Relaxed structures: P63/mmc NiSb(10-10) on Pm-3m YB6(111)

6 cells of NiSb(10-10) on 4 of YB6(111), with [0001] along [1-21]; the film is strained by −1.6% and −1.9% in the plane and +1.8% along its normal. The learned potential PET-MAD placed the film on the substrate, for up to three pairs of terminations. DFT then relaxed up to 6 Å on each side of the interface, with the rest of the substrate held and the rest of the film rigid, and the same atoms of each slab alone.

The interface (120 B, 48 Ni, 48 Sb and 20 Y atoms), relaxed in r2SCAN+rVV10:
236
Lattice="0 10.0083 0 -11.5566 0 0 0 0 38.4" pbc="T T F"
B -10.752 0.461 6.763
B -6.577 0.457 6.769
B -4.974 0.461 6.763
B -0.799 0.457 6.769
B -8.662 4.079 6.766
B -2.884 4.079 6.766
B -9.466 5.461 6.769
B -7.863 5.465 6.763
B -3.688 5.461 6.769
B -2.085 5.465 6.763
B -11.551 9.083 6.766
B -5.773 9.083 6.766
Y -5.788 3.337 7.352
Y -0.009 3.337 7.352
Y -8.677 8.341 7.352
Y -2.898 8.341 7.352
B -9.521 1.175 7.493
B -7.81 1.173 7.494
B -3.743 1.175 7.493
B -2.031 1.173 7.494
B -8.664 2.652 7.492
B -2.886 2.652 7.492
B -10.699 6.177 7.494
B -6.632 6.179 7.493
B -4.92 6.177 7.494
B -0.854 6.179 7.493
B -11.554 7.656 7.492
B -5.775 7.656 7.492
B -8.668 0.673 8.949
B -2.89 0.673 8.949
B -9.528 2.165 8.947
B -7.806 2.163 8.949
B -3.749 2.165 8.947
B -2.028 2.163 8.949
B -5.779 5.677 8.949
B -0.001 5.677 8.949
B -10.696 7.167 8.949
B -6.638 7.169 8.947
B -4.917 7.167 8.949
B -0.86 7.169 8.947
Y -11.555 0.001 9.446
Y -5.776 0.001 9.446
Y -8.665 5.005 9.446
Y -2.887 5.005 9.446
B -10.678 2.829 9.885
B -6.658 2.828 9.886
B -4.9 2.829 9.885
B -0.88 2.828 9.886
B -5.78 4.349 9.886
B -0.002 4.349 9.886
B -9.547 7.833 9.886
B -7.789 7.834 9.885
B -3.769 7.833 9.886
B -2.011 7.834 9.885
B -8.669 9.353 9.886
B -2.891 9.353 9.886
B -5.778 2.334 11.296
B 0.001 2.334 11.296
B -10.689 3.836 11.295
B -6.645 3.837 11.295
B -4.91 3.836 11.295
B -0.866 3.837 11.295
B -8.667 7.338 11.296
B -2.889 7.338 11.296
B -9.534 8.841 11.295
B -7.8 8.84 11.295
B -3.756 8.841 11.295
B -2.021 8.84 11.295
Y -8.667 1.668 11.75
Y -2.889 1.668 11.75
Y -5.778 6.672 11.75
Y 0 6.672 11.75
B -11.554 1.004 12.239
B -5.779 1.002 12.231
B -9.535 4.499 12.243
B -7.795 4.501 12.245
B -3.763 4.502 12.249
B -2.023 4.5 12.249
B -8.667 6.006 12.231
B -2.891 6.009 12.239
B -6.651 9.505 12.245
B -4.911 9.503 12.244
B -0.866 9.504 12.248
B -10.682 9.506 12.25
B -10.683 0.514 13.664
B -6.651 0.511 13.653
B -4.912 0.507 13.651
B -0.866 0.509 13.66
B -8.666 3.997 13.666
B -2.893 4.001 13.675
B -9.536 5.511 13.651
B -7.797 5.515 13.653
B -3.765 5.519 13.663
B -2.025 5.514 13.662
B -11.553 9.004 13.675
B -5.781 9.001 13.666
Y -0.021 3.338 14.201
Y -2.829 8.334 14.192
Y -5.723 3.374 14.262
Y -8.7 8.377 14.266
B -9.541 1.18 14.631
B -7.795 1.168 14.626
B -3.757 1.163 14.603
B -2.017 1.173 14.61
B -8.661 2.678 14.639
B -2.893 2.672 14.628
B -10.691 6.166 14.606
B -6.654 6.172 14.625
B -4.908 6.183 14.631
B -0.875 6.175 14.612
B -11.552 7.675 14.629
B -5.788 7.681 14.639
B -2.897 0.63 16.032
B -11.551 5.633 16.035
B -8.656 0.641 16.057
B -3.75 2.148 16.068
B -2.033 2.135 16.068
B -9.515 2.161 16.092
B -7.799 2.171 16.083
B -5.795 5.644 16.057
B -0.858 7.139 16.072
B -10.697 7.151 16.069
B -6.65 7.176 16.084
B -4.935 7.163 16.09
Y -5.728 0.161 16.372
Y -8.691 5.172 16.367
Y -11.555 0.175 16.487
Y -2.893 5.179 16.494
B -0.782 2.784 16.84
B -0.017 4.229 16.841
B -2.11 7.792 16.84
B -2.879 9.232 16.831
B -10.749 2.823 16.898
B -6.573 2.827 16.906
B -4.99 2.793 16.86
B -9.458 7.798 16.861
B -7.875 7.832 16.907
B -3.7 7.826 16.892
B -5.751 4.281 16.984
B -8.697 9.286 16.985
Sb -9.105 0.106 19.244
Sb -5.308 5.111 19.244
Sb -1.478 0.133 19.261
Sb -1.379 5.136 19.256
Sb -5.276 0.133 19.372
Sb -9.136 5.137 19.372
Ni -11.044 1.365 20.379
Ni -3.333 3.918 20.395
Ni -11.071 6.366 20.449
Ni -3.368 6.369 20.376
Ni -11.08 8.922 20.399
Ni -7.228 1.37 20.462
Ni -3.343 1.362 20.451
Ni -11.069 3.913 20.51
Ni -7.199 3.91 20.502
Ni -7.185 6.373 20.463
Ni -7.213 8.914 20.502
Ni -3.345 8.917 20.512
Sb -5.262 2.648 21.441
Sb -9.151 7.652 21.44
Sb -1.426 2.631 21.456
Sb -9.145 2.652 21.477
Sb -1.432 7.635 21.457
Sb -5.268 7.655 21.477
Sb -11.065 0.147 22.628
Sb -3.349 5.151 22.626
Sb -7.212 0.159 22.69
Sb -3.348 0.161 22.704
Sb -11.067 5.165 22.703
Sb -7.202 5.163 22.691
Ni -9.149 1.403 23.809
Ni -5.284 1.407 23.81
Ni -1.414 1.403 23.816
Ni -9.129 3.902 23.807
Ni -5.273 3.902 23.792
Ni -1.438 3.898 23.8
Ni -9.131 6.411 23.809
Ni -5.265 6.407 23.809
Ni -1.444 6.407 23.816
Ni -9.141 8.906 23.791
Ni -5.285 8.906 23.807
Ni -1.42 8.902 23.8
Sb -11.059 2.656 24.964
Sb -7.207 2.656 24.964
Sb -3.355 2.656 24.964
Sb -11.059 7.66 24.964
Sb -7.207 7.66 24.964
Sb -3.355 7.66 24.964
Sb -9.133 0.154 26.072
Sb -5.281 0.154 26.072
Sb -1.429 0.154 26.072
Sb -9.133 5.158 26.072
Sb -5.281 5.158 26.072
Sb -1.429 5.158 26.072
Ni -11.06 1.399 27.23
Ni -7.208 1.399 27.23
Ni -3.356 1.399 27.23
Ni -11.059 3.913 27.229
Ni -7.207 3.913 27.229
Ni -3.355 3.913 27.229
Ni -11.06 6.404 27.23
Ni -7.208 6.404 27.23
Ni -3.356 6.404 27.23
Ni -11.059 8.917 27.229
Ni -7.207 8.917 27.229
Ni -3.355 8.917 27.229
Sb -9.134 2.656 28.352
Sb -5.282 2.656 28.352
Sb -1.429 2.656 28.352
Sb -9.134 7.66 28.352
Sb -5.282 7.66 28.352
Sb -1.429 7.66 28.352
Sb -11.06 0.153 29.581
Sb -7.208 0.153 29.581
Sb -3.356 0.153 29.581
Sb -11.06 5.157 29.581
Sb -7.208 5.157 29.581
Sb -3.356 5.157 29.581
Ni -9.135 1.428 30.563
Ni -5.282 1.428 30.563
Ni -1.43 1.428 30.563
Ni -9.133 3.882 30.565
Ni -5.281 3.882 30.565
Ni -1.429 3.882 30.565
Ni -9.135 6.432 30.563
Ni -5.282 6.432 30.563
Ni -1.43 6.432 30.563
Ni -9.133 8.886 30.565
Ni -5.281 8.886 30.565
Ni -1.429 8.886 30.565
Sb -11.058 2.655 31.768
Sb -7.206 2.655 31.768
Sb -3.354 2.655 31.768
Sb -11.058 7.659 31.768
Sb -7.206 7.659 31.768
Sb -3.354 7.659 31.768

The strained slab of P63/mmc NiSb(10-10) alone (48 Ni and 48 Sb atoms), relaxed in r2SCAN+rVV10:
96
Lattice="0 10.0083 0 -11.5566 0 0 0 0 25.6" pbc="T T F"
Sb -9.135 0.224 6.553
Sb -5.282 0.224 6.553
Sb -1.43 0.225 6.553
Sb -9.135 5.228 6.553
Sb -5.282 5.229 6.553
Sb -1.43 5.229 6.553
Ni -11.06 1.445 7.741
Ni -7.208 1.445 7.741
Ni -3.356 1.445 7.741
Ni -11.061 4.008 7.741
Ni -7.209 4.008 7.741
Ni -3.356 4.008 7.741
Ni -11.06 6.449 7.741
Ni -7.208 6.449 7.741
Ni -3.356 6.449 7.741
Ni -11.061 9.012 7.741
Ni -7.209 9.012 7.741
Ni -3.356 9.012 7.74
Sb -9.135 2.726 8.725
Sb -5.282 2.726 8.725
Sb -1.43 2.726 8.725
Sb -9.135 7.731 8.725
Sb -5.282 7.731 8.725
Sb -1.43 7.73 8.724
Sb -11.06 0.224 9.95
Sb -7.208 0.224 9.95
Sb -3.356 0.224 9.95
Sb -11.061 5.228 9.95
Sb -7.208 5.229 9.95
Sb -3.356 5.229 9.95
Ni -9.134 1.478 11.088
Ni -5.282 1.478 11.088
Ni -1.43 1.478 11.088
Ni -9.134 3.975 11.087
Ni -5.282 3.975 11.087
Ni -1.43 3.975 11.088
Ni -9.135 6.482 11.087
Ni -5.282 6.482 11.088
Ni -1.43 6.482 11.088
Ni -9.134 8.979 11.088
Ni -5.282 8.979 11.087
Ni -1.43 8.979 11.087
Sb -11.061 2.726 12.245
Sb -7.208 2.726 12.245
Sb -3.356 2.726 12.245
Sb -11.061 7.731 12.245
Sb -7.208 7.731 12.245
Sb -3.356 7.731 12.245
Sb -9.134 0.225 13.354
Sb -5.282 0.225 13.354
Sb -1.43 0.225 13.354
Sb -9.134 5.229 13.354
Sb -5.282 5.229 13.354
Sb -1.43 5.229 13.354
Ni -11.061 1.47 14.511
Ni -7.209 1.47 14.511
Ni -3.357 1.47 14.511
Ni -11.06 3.983 14.511
Ni -7.208 3.983 14.511
Ni -3.356 3.983 14.511
Ni -11.061 6.474 14.511
Ni -7.209 6.474 14.511
Ni -3.357 6.474 14.511
Ni -11.06 8.988 14.511
Ni -7.208 8.988 14.511
Ni -3.356 8.988 14.511
Sb -9.135 2.727 15.633
Sb -5.283 2.727 15.633
Sb -1.431 2.727 15.633
Sb -9.135 7.731 15.633
Sb -5.283 7.731 15.633
Sb -1.431 7.731 15.633
Sb -11.061 0.224 16.862
Sb -7.209 0.224 16.862
Sb -3.357 0.224 16.862
Sb -11.061 5.228 16.862
Sb -7.209 5.228 16.862
Sb -3.357 5.228 16.862
Ni -9.136 1.499 17.844
Ni -5.284 1.499 17.844
Ni -1.431 1.499 17.844
Ni -9.134 3.952 17.846
Ni -5.282 3.952 17.846
Ni -1.43 3.952 17.846
Ni -9.136 6.503 17.844
Ni -5.284 6.503 17.844
Ni -1.431 6.503 17.844
Ni -9.134 8.957 17.846
Ni -5.282 8.957 17.846
Ni -1.43 8.957 17.846
Sb -11.059 2.726 19.049
Sb -7.207 2.726 19.049
Sb -3.355 2.726 19.049
Sb -11.059 7.73 19.049
Sb -7.207 7.73 19.049
Sb -3.355 7.73 19.049
